Relaxed point defects in Os2AlTa (Fm-3m)

Each is one defect in a periodic cell, named by the atoms that it adds and removes. Nearby atoms may have rearranged, and its site needn't be the most stable one. Unless it was free, the lattice is the bulk crystal's, which may come from another functional.

One Al vacancy (Al15Os32Ta16), relaxed in r2SCAN:
63
Lattice="-6.188 6.188 -6.188 6.188 6.188 -6.188 6.188 -6.188 -6.188" pbc="T T T"
Os 4.642 4.642 -13.921
Al 3.088 3.088 -12.376
Ta 6.188 3.094 -12.376
Ta 3.094 6.188 -12.376
Os 1.544 1.544 -10.832
Os 4.643 1.546 -10.83
Os 7.733 1.546 -10.83
Os 1.546 4.643 -10.83
Os 4.642 4.642 -10.831
Os 1.546 7.733 -10.83
Ta 0 0 -9.328
Al 3.088 0 -9.288
Ta 6.188 0 -9.282
Al 9.288 0 -9.288
Al 0 3.088 -9.288
Ta 3.094 3.094 -9.282
Al 6.188 3.1 -9.276
Ta 0 6.188 -9.282
Al 3.1 6.188 -9.276
Al 0 9.288 -9.288
Os 1.546 -1.546 -7.733
Os 4.642 -1.545 -7.734
Os 7.734 -1.545 -7.734
Os -1.546 1.546 -7.733
Os 1.546 1.546 -7.733
Os 4.642 1.545 -7.734
Os 7.734 1.545 -7.734
Os -1.545 4.642 -7.734
Os 1.545 4.642 -7.734
Os 4.644 4.644 -7.732
Os -1.545 7.734 -7.734
Os 1.545 7.734 -7.734
Al 3.1 -3.1 -6.188
Ta 6.188 -3.14 -6.188
Al 0 0 -6.188
Ta 3.094 0 -6.188
Al 6.188 0 -6.188
Al -3.1 3.1 -6.188
Ta 0 3.094 -6.188
Al 3.1 3.1 -6.188
Ta 6.188 3.14 -6.188
Ta -3.14 6.188 -6.188
Al 0 6.188 -6.188
Ta 3.14 6.188 -6.188
Os 4.644 -4.644 -4.644
Os 1.546 -1.546 -4.643
Os 4.642 -1.545 -4.642
Os -1.546 1.546 -4.643
Os 1.546 1.546 -4.643
Os 4.642 1.545 -4.642
Os -4.644 4.644 -4.644
Os -1.545 4.642 -4.642
Os 1.545 4.642 -4.642
Os 4.644 4.644 -4.644
Ta 3.094 -3.094 -3.094
Al 3.088 0 -3.088
Ta -3.094 3.094 -3.094
Al 0 3.088 -3.088
Ta 3.094 3.094 -3.094
Ta 0 0 -3.048
Os 1.544 -1.544 -1.544
Os -1.544 1.544 -1.544
Os 1.544 1.544 -1.544
